Relaxed surfaces of Zr3AlO (Cmcm)

Miller indices refer to the conventional cell with roughly a = 3.4 Å, b = 11.4 Å, c = 9.0 Å. A slab's termination, or an adsorbate's site, needn't be the most stable one. Unless it was free, the lattice is the bulk crystal's, which may come from another functional.

A (132) slab (10 Al, 10 O and 30 Zr atoms), relaxed in r2SCAN:
50
Lattice="7.6456 0 0 -3.1411 10.2475 0 0 0 25.3934" pbc="T T F"
Al 3.327 1.72 7.633
Zr 0.51 1.735 7.791
Zr 4.334 8.797 7.994
O 0.016 3.875 8.228
Zr 2.226 4.278 8.372
O 2.28 9.011 8.45
Zr 5.454 3.433 8.469
Al 4.498 6.086 8.769
Zr 0.042 9.227 8.764
Zr -0.367 5.88 9.189
Zr 5.771 0.553 9.593
Al 0.942 0.28 10.023
Zr 2.279 7.472 10
Zr 3.088 2.124 10.473
O 5.35 2.639 10.518
Zr -0.014 3.06 10.529
O 0.011 7.718 10.479
Zr -2.223 7.9 10.862
Al 2.138 4.83 11.097
Zr 4.982 4.757 11.272
Zr 0.412 9.506 11.871
Al 3.261 9.404 12.045
Zr -0.001 6.279 12.318
Zr 5.389 1.827 12.614
O 3.141 1.372 12.697
O 5.393 6.496 12.697
Zr 0.893 0.917 12.779
Zr 3.142 6.713 13.075
Al -0.12 3.588 13.349
Zr 2.73 3.486 13.522
Zr -1.841 8.235 14.122
Al 1.003 8.162 14.297
Zr 5.364 5.091 14.531
O 0.933 0.106 14.875
Zr 3.195 0.621 14.921
O 3.13 5.274 14.914
Zr 3.155 9.932 14.864
Al 5.34 2.464 15.371
Zr 0.862 5.52 15.393
Zr 0.511 2.192 15.8
Zr 3.508 7.112 16.205
Zr 3.099 3.765 16.629
Al -1.357 6.906 16.624
O 0.861 3.981 16.944
Zr -2.313 9.559 16.925
Zr 0.916 8.714 17.022
O 3.125 9.117 17.165
Zr -1.193 4.195 17.399
Zr 5.772 1.01 17.603
Al 2.955 1.024 17.76

A (023) slab (16 Al, 16 O and 48 Zr atoms), relaxed in r2SCAN:
80
Lattice="6.7764 0 0 1.6941 19.3135 0 0 0 25.5399" pbc="T T F"
O 1.693 17.45 7.79
Al 3.597 13.842 8.128
Al 6.568 13.839 8.123
Zr 1.683 4.436 8.507
Zr 3.324 18.457 8.522
Zr 6.841 18.462 8.528
Zr 5.094 4.573 8.587
Zr 1.695 8.716 8.73
Zr 5.082 8.595 8.757
O 6.774 10.149 8.787
O 3.392 10.151 8.785
Zr 3.383 1.882 9.144
Zr 1.694 11.749 9.096
Zr 1.694 15.787 9.092
Zr 6.783 1.829 9.171
Zr 5.083 11.6 9.153
Zr 5.084 15.995 9.289
Al 3.302 6.527 9.46
Al 6.863 6.531 9.465
O 5.095 3.002 10.145
O 1.68 2.999 10.184
Al 5.083 18.8 10.787
Al 1.694 18.834 10.852
Zr 3.391 13.712 11.047
Zr 6.773 13.721 11.041
Zr 3.383 9.621 11.076
Zr 6.782 9.613 11.071
Zr 3.385 4.173 11.176
Zr 6.78 4.181 11.198
O 1.698 15.244 11.374
O 5.078 15.263 11.42
Zr 1.695 6.919 11.74
Zr 5.082 6.925 11.671
Zr 3.365 16.739 11.8
Zr 6.799 16.737 11.804
Zr 1.706 1.529 11.907
Zr 5.069 1.527 11.904
Al 1.684 11.662 12.049
Al 5.093 11.653 12.076
O 3.408 8.081 12.77
O 6.756 8.08 12.77
Al 1.704 4.499 13.491
Al 5.072 4.508 13.464
Zr 1.682 14.632 13.633
Zr 5.095 14.634 13.636
Zr 1.717 18.735 13.74
Zr 5.06 18.737 13.736
Zr 1.693 9.242 13.8
Zr 5.083 9.235 13.869
O 5.086 0.898 14.12
O 1.69 0.917 14.166
Zr 3.385 11.979 14.342
Zr 6.78 11.988 14.364
Zr 3.391 2.44 14.499
Zr 6.774 2.449 14.493
Zr 3.382 6.548 14.468
Zr 6.782 6.539 14.463
Al 3.388 16.64 14.688
Al 6.776 16.674 14.753
O 1.708 13.162 15.356
O 5.069 13.159 15.395
Al 3.301 9.629 16.075
Al 6.863 9.633 16.08
Zr 5.081 0.166 16.251
Zr 1.694 0.373 16.448
Zr 1.694 4.412 16.444
Zr 5.082 4.561 16.387
Zr 3.382 14.332 16.369
Zr 6.782 14.279 16.396
O 3.391 6.012 16.753
O 6.773 6.01 16.754
Zr 1.693 7.445 16.81
Zr 5.083 7.566 16.783
Zr 5.071 11.588 16.953
Zr 1.706 11.725 17.033
Zr 1.759 17.017 17.018
Zr 5.018 17.013 17.012
Al 3.597 2.322 17.417
Al 6.568 2.319 17.412
O 3.39 18.025 17.75

A (001) slab (4 Al, 4 O and 12 Zr atoms), relaxed in r2SCAN with the first 10 atoms held:
20
Lattice="3.3882 0 0 1.6941 5.7119 0 0 0 31.0021" pbc="T T F"
Zr 3.388 4.196 11.955
O 0 0 12.365
Zr 1.694 1.516 12.775
Al 3.388 2.917 14.592
Zr 1.694 5.184 14.592
Zr 1.694 1.516 16.41
O 0 0 16.82
Zr 3.388 4.196 17.23
Zr 3.388 0.528 19.047
Al 1.694 2.795 19.047
Zr 1.694 1.49 7.635
O 3.388 0.009 7.809
Zr 3.388 4.204 8.283
Zr 3.388 0.509 10.114
Al 1.694 2.824 10.129
Zr 3.388 4.206 20.87
O 3.388 0.01 21.253
Zr 1.694 1.548 21.697
Zr 1.694 5.17 23.405
Al 3.388 2.853 23.638

A (112) slab (8 Al, 8 O and 24 Zr atoms), relaxed in r2SCAN with the first 16 atoms held:
40
Lattice="5.9578 0 0 1.9269 11.0267 0 0 0 24.8565" pbc="T T F"
Zr 4.488 3.574 10.673
Zr 4.023 6.828 10.688
Zr 6.929 5.657 10.901
Zr 6.464 8.91 10.916
Zr 5.966 0.806 11.385
Al 1.833 2.997 11.465
O 4.994 5.285 12.107
O 5.958 10.799 12.107
Al 2.198 7.574 12.749
Zr 4.023 9.764 12.83
Zr 3.525 1.66 13.298
Zr 3.06 4.914 13.313
Zr 5.966 3.743 13.526
Zr 5.501 6.996 13.541
Zr 6.929 9.919 14.009
Al 0.869 1.083 14.09
Al 2.174 0.235 7.512
Zr 3.954 2.488 7.727
Zr 4.992 8.61 8.138
Zr 5.484 5.427 8.177
Zr 7.336 10.737 8.332
Zr 1.953 7.576 8.393
Zr 0.939 2.561 8.788
Al 2.742 4.877 8.768
O 4.947 1.644 9.505
O 5.979 7.186 9.533
Al 3.166 9.504 10.119
Zr 3.029 0.658 10.25
O 4.025 3.353 14.703
O 4.986 8.9 14.73
Al 1.252 5.656 15.421
Zr 3.048 7.859 15.554
Zr 2.091 2.938 15.942
Zr 4.5 10.831 15.954
Zr 4.933 1.829 16.092
Zr 4.532 5.105 16.097
Zr 5.904 8.029 16.51
Al 1.85 10.175 16.735
O 3.118 1.517 17.028
O 4.263 6.883 17.044

A (113) slab (20 Al, 20 O and 60 Zr atoms), relaxed in r2SCAN:
100
Lattice="5.9578 0 0 -0.1772 26.408 0 0 0 25.9593" pbc="T T F"
O 5.72 26.245 7.846
Zr 1.51 9.36 8.102
Zr 2.715 6.448 8.173
Zr 5.499 19.645 8.247
Zr 4.351 22.524 8.179
Al 4.618 8.661 8.435
Al 3.214 2.193 8.471
Al 0.095 15.27 8.511
Al 1.447 21.838 8.481
Zr 0.783 24.651 8.636
Zr 3.9 11.399 8.707
Zr 0.971 12.494 8.669
Zr 3.906 25.767 8.725
O 0.988 5.416 8.772
O 3.776 18.594 8.827
Zr 5.119 4.322 9.118
Zr 0.551 1.347 9.162
Zr 1.941 17.512 9.168
Zr 3.326 14.498 9.272
O 1.967 10.79 9.743
O 4.817 24.014 9.805
Zr 0.444 7.113 10.053
Zr 3.233 20.283 10.133
Zr 2.013 4.129 10.194
Zr 4.828 17.281 10.215
O 0.033 2.986 10.715
Al 3.787 6.286 10.748
Zr -0.015 10.185 10.74
O 2.85 16.184 10.736
Zr 2.96 8.996 10.797
Al 5.117 12.922 10.802
Al 0.621 19.45 10.828
Zr 2.852 23.391 10.812
Al 1.991 26.12 10.802
Zr 5.762 22.19 10.855
Zr 4.069 1.832 11.209
Zr 0.946 15.061 11.303
Zr 2.44 12.191 11.43
Zr 5.342 25.375 11.498
O 1.003 8.422 11.874
O 3.817 21.611 11.93
Zr 5.509 4.621 12.267
Zr 2.389 17.801 12.331
Zr 0.972 1.768 12.44
Zr 3.827 14.95 12.431
Al 2.804 3.925 12.919
Zr 5.023 7.779 12.919
O 4.994 0.609 12.98
Zr 1.984 6.666 12.96
Al 4.175 10.506 12.994
O 1.927 13.813 12.98
Al 5.637 17.119 12.966
Zr 4.789 19.846 13.04
Zr 1.87 20.96 12.999
Al 1.049 23.7 13.04
Zr 0.026 12.675 13.528
Zr 2.882 25.857 13.519
Zr 1.465 9.825 13.628
Zr 4.302 23.004 13.693
O 0.037 6.014 14.029
O 2.85 19.203 14.085
Zr 4.47 2.251 14.461
Zr 1.414 15.434 14.53
Zr 2.908 12.564 14.657
Zr 5.742 25.793 14.75
Zr 1.001 4.234 15.147
Zr 4.049 5.435 15.105
Al 3.232 8.175 15.132
Al 1.863 1.505 15.157
O 1.003 11.441 15.224
Al 4.695 14.703 15.158
Zr 3.869 17.44 15.219
Zr 0.894 18.629 15.163
Al 0.066 21.34 15.211
O 3.821 24.639 15.244
Zr 4.984 10.344 15.744
Zr 0.621 7.342 15.826
Zr 1.84 23.496 15.765
Zr 3.41 20.513 15.906
O 4.995 3.612 16.154
O 1.887 16.835 16.217
Zr 0.528 13.128 16.687
Zr 1.913 10.113 16.791
Zr 4.692 23.304 16.842
Zr 3.303 26.278 16.798
O 0.077 9.031 17.133
Zr 5.906 1.858 17.234
O 2.866 22.209 17.188
Zr 3.071 2.974 17.324
Zr 2.883 15.131 17.29
Zr -0.047 16.226 17.252
Al 3.759 12.355 17.448
Al 2.407 5.788 17.479
Al 5.193 18.964 17.524
Al 0.64 25.432 17.488
Zr 4.312 7.98 17.712
Zr 5.461 5.101 17.781
Zr 1.138 21.177 17.786
Zr 2.344 18.265 17.858
O 4.092 1.38 18.114

A (010) slab (12 Al, 12 O and 36 Zr atoms), relaxed in r2SCAN:
60
Lattice="6.7764 0 0 0 8.9096 0 0 0 32.1356" pbc="T T F"
O -0.001 4.602 7.764
O -0.001 8.762 7.764
Zr 6.774 6.682 8.038
Zr 3.389 6.682 8.391
Zr 1.623 0.364 8.954
Zr 5.154 0.366 8.955
Zr 1.623 4.091 8.954
Zr 5.154 4.089 8.955
Al 0.003 2.227 10.42
Al 3.385 2.227 10.386
Al 1.559 6.682 10.394
Al 5.217 6.682 10.397
Zr 3.388 4.899 11.647
Zr 3.388 8.465 11.647
Zr 0.001 4.789 11.744
Zr 0.001 8.576 11.744
Zr 1.707 2.227 12.69
Zr 5.07 2.227 12.683
O 1.716 0.005 13.212
O 5.06 0.008 13.21
O 1.716 4.45 13.212
O 5.06 4.447 13.21
Zr 1.69 6.682 13.726
Zr 5.087 6.682 13.714
Zr 3.391 0.408 14.719
Zr 6.774 0.418 14.734
Zr 3.391 4.047 14.719
Zr 6.774 4.037 14.734
Al 3.4 6.682 15.995
Al 6.765 6.682 16
Al 1.706 2.227 16.136
Al 5.07 2.227 16.141
Zr 1.697 4.873 17.401
Zr 5.08 4.862 17.416
Zr 1.697 8.491 17.401
Zr 5.08 8.502 17.416
Zr 0.004 2.227 18.409
Zr 3.384 2.227 18.421
O 3.41 4.463 18.926
O 6.754 4.46 18.924
O 3.41 8.902 18.926
O 6.754 8.905 18.924
Zr 6.764 6.682 19.446
Zr 3.401 6.682 19.453
Zr 1.693 0.334 20.391
Zr 1.693 4.121 20.391
Zr 5.083 0.445 20.488
Zr 5.083 4.01 20.488
Al 0.136 2.227 21.742
Al 3.253 2.227 21.739
Al 1.691 6.682 21.716
Al 5.085 6.682 21.749
Zr 0.071 4.819 23.182
Zr 3.317 4.821 23.18
Zr 0.071 8.545 23.182
Zr 3.317 8.544 23.18
Zr 5.081 2.227 23.744
Zr 1.697 2.227 24.097
O 1.695 0.147 24.371
O 1.695 4.307 24.371

A (110) slab (8 Al, 8 O and 24 Zr atoms), relaxed in r2SCAN:
40
Lattice="5.9578 0 0 0 8.9096 0 0 0 27.1314" pbc="T T F"
Al 2.06 2.227 7.772
Zr 0.88 4.92 7.751
Zr 0.88 8.444 7.751
Zr 4.403 6.682 8.615
O 5.013 4.496 8.764
O 5.013 8.868 8.764
Zr 5.408 2.227 8.892
Al 1.842 6.682 9.588
Zr 3.021 0.395 9.791
Zr 3.021 4.06 9.791
Zr 0.013 4.884 10.813
Zr 0.013 8.48 10.813
Al 1.226 2.227 11.116
Zr 3.536 6.682 11.786
O 4.023 4.456 11.943
O 4.023 8.908 11.943
Zr 4.498 2.227 12.025
Al 0.902 6.682 12.836
Zr 2.099 0.405 13.126
Zr 2.099 4.05 13.126
Zr 5 4.859 14.006
Zr 5 8.505 14.006
Al 0.239 2.227 14.296
Zr 2.601 6.682 15.106
O 3.076 0.001 15.189
O 3.076 4.454 15.189
Zr 3.562 2.227 15.346
Al 5.872 6.682 16.015
Zr 1.128 0.43 16.318
Zr 1.128 4.025 16.318
Zr 4.077 4.85 17.341
Zr 4.077 8.515 17.341
Al 5.256 2.227 17.544
Zr 1.69 6.682 18.24
O 2.086 0.042 18.367
O 2.086 4.413 18.367
Zr 2.696 2.227 18.516
Zr 0.261 0.465 19.381
Zr 0.261 3.99 19.381
Al 5.038 6.682 19.359

A (023) slab (8 Al, 8 O and 24 Zr atoms), relaxed in r2SCAN with the first 18 atoms held:
40
Lattice="3.3882 0 0 1.6941 19.3135 0 0 0 24.8531" pbc="T T F"
Al 1.694 18.819 10.822
Zr 3.388 9.577 11.037
Zr 3.388 13.669 11.117
Zr 3.388 4.168 11.198
O 1.694 15.203 11.452
Zr 1.694 6.925 11.707
Zr 3.388 16.737 11.788
Zr 1.694 1.517 11.868
Al 1.694 11.588 12.083
O 3.388 8.08 12.77
Al 1.694 4.573 13.457
Zr 1.694 14.644 13.672
Zr 1.694 9.236 13.833
Zr 1.694 18.737 13.752
O 1.694 0.958 14.087
Zr 3.388 11.993 14.342
Zr 3.388 2.491 14.423
Zr 3.388 6.584 14.503
O 1.694 17.423 7.816
Al 3.388 13.755 8.17
Zr 1.694 4.518 8.534
Zr 3.388 18.322 8.503
Zr 1.694 8.619 8.706
O 3.388 10.111 8.76
Zr 3.388 1.902 9.133
Zr 1.694 11.633 9.151
Zr 1.694 15.766 9.214
Al 3.388 6.524 9.48
O 1.694 2.996 10.164
Al 3.388 16.692 14.758
O 1.694 13.167 15.398
Al 3.388 9.638 16.075
Zr 1.694 0.244 16.268
Zr 1.694 4.492 16.411
Zr 3.388 14.324 16.416
O 3.388 6.013 16.778
Zr 1.694 7.517 16.83
Zr 1.694 11.67 17.006
Zr 1.694 17.025 17.018
Al 3.388 2.288 17.36

A (025) slab (14 Al, 14 O and 42 Zr atoms), relaxed in r2SCAN with the first 23 atoms held:
70
Lattice="3.3882 0 0 1.6941 29.9168 0 0 0 26.5238" pbc="T T F"
Al 3.388 25.258 11.405
Zr 3.388 10.746 11.544
O 1.694 4.126 11.812
Zr 1.694 27.423 12.08
Al 1.694 12.91 12.22
Zr 1.694 20.242 12.603
Zr 3.388 5.451 12.655
Zr 1.694 8.254 12.67
O 3.388 21.811 12.663
Zr 1.694 23.38 12.723
Al 3.388 0.794 13.106
Zr 1.694 16.199 13.245
O 3.388 9.579 13.513
Zr 1.694 2.958 13.781
Al 3.388 18.363 13.921
Zr 3.388 25.695 14.304
Zr 1.694 10.903 14.356
Zr 3.388 13.707 14.372
O 1.694 27.263 14.364
Zr 3.388 28.832 14.424
Al 1.694 6.247 14.807
Zr 3.388 21.652 14.947
O 1.694 15.031 15.215
O 1.694 5.548 7.515
Zr 3.388 19.104 7.509
Zr 3.388 4.017 7.731
Zr 1.694 21.73 7.71
Zr 3.388 7.021 7.751
Al 3.388 14.497 7.988
O 3.388 23.113 8.323
Zr 1.694 29.754 8.258
Zr 1.694 16.715 8.718
Al 1.694 2.019 8.795
Zr 1.694 9.362 9.218
O 3.388 10.927 9.239
Zr 1.694 24.395 9.248
Zr 1.694 12.488 9.313
Zr 3.388 27.279 9.336
Al 1.694 19.715 9.705
Zr 1.694 5.346 9.877
O 1.694 28.573 10.132
Zr 3.388 21.934 10.368
Al 3.388 7.511 10.545
Zr 1.694 0.009 10.932
Zr 3.388 2.815 10.946
Zr 3.388 14.807 10.883
O 1.694 16.373 10.973
Zr 3.388 17.92 11.097
Zr 3.388 8.385 15.471
Al 1.694 23.792 15.602
Zr 3.388 1.227 15.965
O 1.694 2.82 16.017
Zr 3.388 4.392 16.112
Zr 3.388 16.354 16.084
Zr 1.694 19.152 16.102
Al 3.388 11.71 16.516
Zr 1.694 27.145 16.677
O 3.388 20.466 16.902
Zr 1.694 13.9 17.087
Al 3.388 29.376 17.426
Zr 1.694 9.71 17.585
Zr 1.694 6.664 17.729
Zr 1.694 21.74 17.695
O 3.388 8.23 17.824
Zr 3.388 24.706 17.789
Zr 1.694 2.6 18.208
Al 1.694 16.957 18.317
O 1.694 25.73 18.302
Zr 3.388 19.208 18.764
Al 3.388 4.678 19.078

A (131) slab (20 Al, 20 O and 60 Zr atoms), relaxed in r2SCAN:
100
Lattice="9.5321 0 0 -3.613 14.8582 0 0 0 27.1745" pbc="T T F"
O 0.171 0.423 7.739
Zr -0.353 2.352 8.012
Zr -1.936 9.71 8.04
Al -0.884 12.293 8.539
Zr 2.055 0.197 8.559
Al 5.698 4.6 8.605
Al 0.938 4.835 8.565
Zr 0.26 7.593 8.609
Al 3.825 12 8.587
O 4.151 1.02 8.66
Zr 3.303 6.384 8.713
O 2.33 8.453 8.653
Zr 1.487 13.815 8.669
Zr 1.347 10.485 8.895
Zr 3.178 3.093 8.953
Zr 4.367 9.3 9.1
Zr 6.156 1.876 9.151
Zr 4.927 14.566 9.45
Zr 6.7 7.185 9.625
O 8.303 2.016 9.943
O 6.492 9.429 9.92
Zr 8.113 4.311 10.312
Zr 6.29 11.698 10.253
Zr 0.861 2.129 10.904
Zr -0.949 9.542 10.876
Zr 3.914 0.97 11.045
Zr 2.114 8.395 11.043
O 1.11 10.494 11.12
Al -2.19 14.221 11.122
O 2.928 3.073 11.165
Al 4.423 6.748 11.246
Al -0.353 6.8 11.189
Zr 0.187 12.59 11.247
Al 2.633 14.185 11.185
Zr 1.991 5.168 11.291
Zr 5.054 3.971 11.386
Zr 3.236 11.392 11.357
Zr 7.376 1.808 12.034
Zr 5.558 9.242 12.043
O 5.297 11.491 12.328
O 7.126 4.059 12.372
Zr 6.875 6.326 12.747
Zr 5.075 13.745 12.731
Zr -0.312 4.17 13.323
Zr -2.132 11.608 13.266
Zr 0.929 10.407 13.413
Zr 2.748 2.978 13.451
Al 5.037 1.313 13.617
Al 0.28 1.383 13.557
O 1.762 5.063 13.607
Al 3.229 8.734 13.621
Al -1.525 8.821 13.554
O -0.058 12.491 13.568
Zr -1.044 14.576 13.723
Zr 0.775 7.148 13.762
Zr 3.836 5.947 13.908
Zr 2.016 13.384 13.852
Zr 6.161 3.809 14.444
Zr 4.361 11.228 14.428
O 5.939 6.063 14.846
O 4.111 13.495 14.802
Zr 7.473 0.888 15.14
Zr 5.678 8.312 15.131
Zr 8 6.162 15.818
Zr 6.182 13.583 15.788
Zr 1.517 4.964 15.927
Al 6.813 10.806 15.929
Zr -0.287 12.386 15.884
Al 8.604 3.369 15.99
Al 2.057 10.754 15.986
O -1.224 14.481 16.009
Zr 1.403 1.726 16.13
Al 3.894 3.333 16.052
O 0.594 7.06 16.054
Zr -0.41 9.159 16.131
Zr 4.456 0.567 16.271
Zr 2.653 8.012 16.298
Zr 4.946 5.856 16.922
Zr 3.123 13.243 16.862
O 6.546 0.68 17.232
O 4.744 8.126 17.254
Zr 4.536 10.369 17.549
Zr 6.309 2.989 17.724
Zr 8.693 0.82 18.024
Zr 6.869 8.254 18.074
Zr -1.474 14.461 18.221
Zr 0.356 7.069 18.28
O 1.166 1.676 18.515
Zr 0.217 3.739 18.505
O -0.626 9.102 18.521
Zr -1.599 11.171 18.462
Zr 3.262 2.499 18.615
Al 2.588 5.262 18.636
Al 7.411 5.554 18.587
Zr 1.444 9.961 18.565
Al 0.766 12.719 18.61
Al 5.539 12.955 18.57
Zr 3.64 7.844 19.135
Zr 5.67 0.344 19.163
O 5.146 2.273 19.435
